Relaxed structures: SrAc2S2H4

In SrAc2S2H4, every Ac atom was replaced by La or Lu. Each began in the structure of SrAc2S2H4, and the atoms and the lattice relaxed within its symmetry.

SrAc2S2H4 (I4/mmm), relaxed in PBEsol+D3(BJ)+SOC (our DFT code):
{"group": "I4/mmm", "cell": {"a": 4.088, "c": 18.308}, "sites": [["Ac", "4e", 0, 0, 0.3482], ["H", "8g", 0, 0.5, 0.0706], ["S", "4e", 0, 0, 0.1876], ["Sr", "2a", 0, 0, 0]]}

SrAc2S2H4 (I4/mmm), relaxed in SOGGA (VASP):
{"group": "I4/mmm", "cell": {"a": 4.146, "c": 19.017}, "sites": [["Ac", "4e", 0, 0, 0.346], ["H", "8g", 0, 0.5, 0.0724], ["S", "4e", 0, 0, 0.1889], ["Sr", "2a", 0, 0, 0]]}

SrAc2S2H4 (I4/mmm), relaxed in r2SCAN+D3(BJ)-ATM (our DFT code):
{"group": "I4/mmm", "cell": {"a": 4.181, "c": 19.347}, "sites": [["Ac", "4e", 0, 0, 0.3469], ["H", "8g", 0, 0.5, 0.0711], ["S", "4e", 0, 0, 0.1901], ["Sr", "2a", 0, 0, 0]]}

SrLa2S2H4 (I4/mmm), relaxed in PBEsol (VASP):
{"group": "I4/mmm", "cell": {"a": 4.017, "c": 18.816}, "sites": [["H", "8g", 0, 0.5, 0.0756], ["La", "4e", 0, 0, 0.3449], ["S", "4e", 0, 0, 0.1902], ["Sr", "2a", 0, 0, 0]]}

SrLa2S2H4 (I4/mmm), relaxed in r2SCAN (our DFT code):
{"group": "I4/mmm", "cell": {"a": 4.066, "c": 19.188}, "sites": [["H", "8g", 0, 0.5, 0.0745], ["La", "4e", 0, 0, 0.3454], ["S", "4e", 0, 0, 0.1913], ["Sr", "2a", 0, 0, 0]]}

SrLa2S2H4 (I4/mmm), relaxed in PBEsol+D3(BJ)+SOC (our DFT code):
{"group": "I4/mmm", "cell": {"a": 3.984, "c": 18.426}, "sites": [["H", "8g", 0, 0.5, 0.0749], ["La", "4e", 0, 0, 0.3458], ["S", "4e", 0, 0, 0.1894], ["Sr", "2a", 0, 0, 0]]}

SrLa2S2H4 (I4/mmm), relaxed in SOGGA (VASP):
{"group": "I4/mmm", "cell": {"a": 4.007, "c": 18.702}, "sites": [["H", "8g", 0, 0.5, 0.076], ["La", "4e", 0, 0, 0.3447], ["S", "4e", 0, 0, 0.1898], ["Sr", "2a", 0, 0, 0]]}

SrLa2S2H4 (I4/mmm), relaxed in r2SCAN+D3(BJ)-ATM (our DFT code):
{"group": "I4/mmm", "cell": {"a": 4.053, "c": 19.07}, "sites": [["H", "8g", 0, 0.5, 0.0743], ["La", "4e", 0, 0, 0.3457], ["S", "4e", 0, 0, 0.1911], ["Sr", "2a", 0, 0, 0]]}

SrLu2S2H4 (I4/mmm), relaxed in PBEsol (VASP):
{"group": "I4/mmm", "cell": {"a": 3.688, "c": 18.655}, "sites": [["H", "8g", 0, 0.5, 0.0816], ["Lu", "4e", 0, 0, 0.3448], ["S", "4e", 0, 0, 0.1965], ["Sr", "2a", 0, 0, 0]]}

SrLu2S2H4 (I4/mmm), relaxed in r2SCAN (our DFT code):
{"group": "I4/mmm", "cell": {"a": 3.729, "c": 18.84}, "sites": [["H", "8g", 0, 0.5, 0.0807], ["Lu", "4e", 0, 0, 0.3446], ["S", "4e", 0, 0, 0.1962], ["Sr", "2a", 0, 0, 0]]}

SrLu2S2H4 (I4/mmm), relaxed in PBEsol+D3(BJ)+SOC (our DFT code):
{"group": "I4/mmm", "cell": {"a": 3.64, "c": 18.383}, "sites": [["H", "8g", 0, 0.5, 0.0815], ["Lu", "4e", 0, 0, 0.3455], ["S", "4e", 0, 0, 0.1964], ["Sr", "2a", 0, 0, 0]]}

SrLu2S2H4 (I4/mmm), relaxed in SOGGA (VASP):
{"group": "I4/mmm", "cell": {"a": 3.676, "c": 18.599}, "sites": [["H", "8g", 0, 0.5, 0.082], ["Lu", "4e", 0, 0, 0.3447], ["S", "4e", 0, 0, 0.1965], ["Sr", "2a", 0, 0, 0]]}

SrLu2S2H4 (I4/mmm), relaxed in r2SCAN+D3(BJ)-ATM (our DFT code):
{"group": "I4/mmm", "cell": {"a": 3.715, "c": 18.754}, "sites": [["H", "8g", 0, 0.5, 0.0806], ["Lu", "4e", 0, 0, 0.3448], ["S", "4e", 0, 0, 0.1962], ["Sr", "2a", 0, 0, 0]]}

SrLa2S2H4 (I4/mmm), held on the lattice of SrAc2S2H4, relaxed in HSE06 (our DFT code):
{"group": "I4/mmm", "cell": {"a": 4.187, "c": 19.502}, "sites": [["H", "8g", 0, 0.5, 0.0758], ["La", "4e", 0, 0, 0.3434], ["S", "4e", 0, 0, 0.1921], ["Sr", "2a", 0, 0, 0]]}

SrLa2S2H4 (I4/mmm), held on the lattice of SrAc2S2H4, relaxed in PBEsol (VASP):
{"group": "I4/mmm", "cell": {"a": 4.156, "c": 19.144}, "sites": [["H", "8g", 0, 0.5, 0.0765], ["La", "4e", 0, 0, 0.3433], ["S", "4e", 0, 0, 0.1908], ["Sr", "2a", 0, 0, 0]]}

SrLa2S2H4 (I4/mmm), held on the lattice of SrAc2S2H4, relaxed in r2SCAN (our DFT code):
{"group": "I4/mmm", "cell": {"a": 4.202, "c": 19.554}, "sites": [["H", "8g", 0, 0.5, 0.0755], ["La", "4e", 0, 0, 0.3436], ["S", "4e", 0, 0, 0.192], ["Sr", "2a", 0, 0, 0]]}

SrLa2S2H4 (I4/mmm), held on the lattice of SrAc2S2H4, relaxed in PBEsol+D3(BJ)+SOC (our DFT code):
{"group": "I4/mmm", "cell": {"a": 4.088, "c": 18.309}, "sites": [["H", "8g", 0, 0.5, 0.075], ["La", "4e", 0, 0, 0.3452], ["S", "4e", 0, 0, 0.1887], ["Sr", "2a", 0, 0, 0]]}

SrLa2S2H4 (I4/mmm), held on the lattice of SrAc2S2H4, relaxed in SOGGA (VASP):
{"group": "I4/mmm", "cell": {"a": 4.146, "c": 19.017}, "sites": [["H", "8g", 0, 0.5, 0.0769], ["La", "4e", 0, 0, 0.3431], ["S", "4e", 0, 0, 0.1904], ["Sr", "2a", 0, 0, 0]]}

SrLa2S2H4 (I4/mmm), held on the lattice of SrAc2S2H4, relaxed in r2SCAN+D3(BJ)-ATM (our DFT code):
{"group": "I4/mmm", "cell": {"a": 4.181, "c": 19.346}, "sites": [["H", "8g", 0, 0.5, 0.0751], ["La", "4e", 0, 0, 0.3441], ["S", "4e", 0, 0, 0.1916], ["Sr", "2a", 0, 0, 0]]}
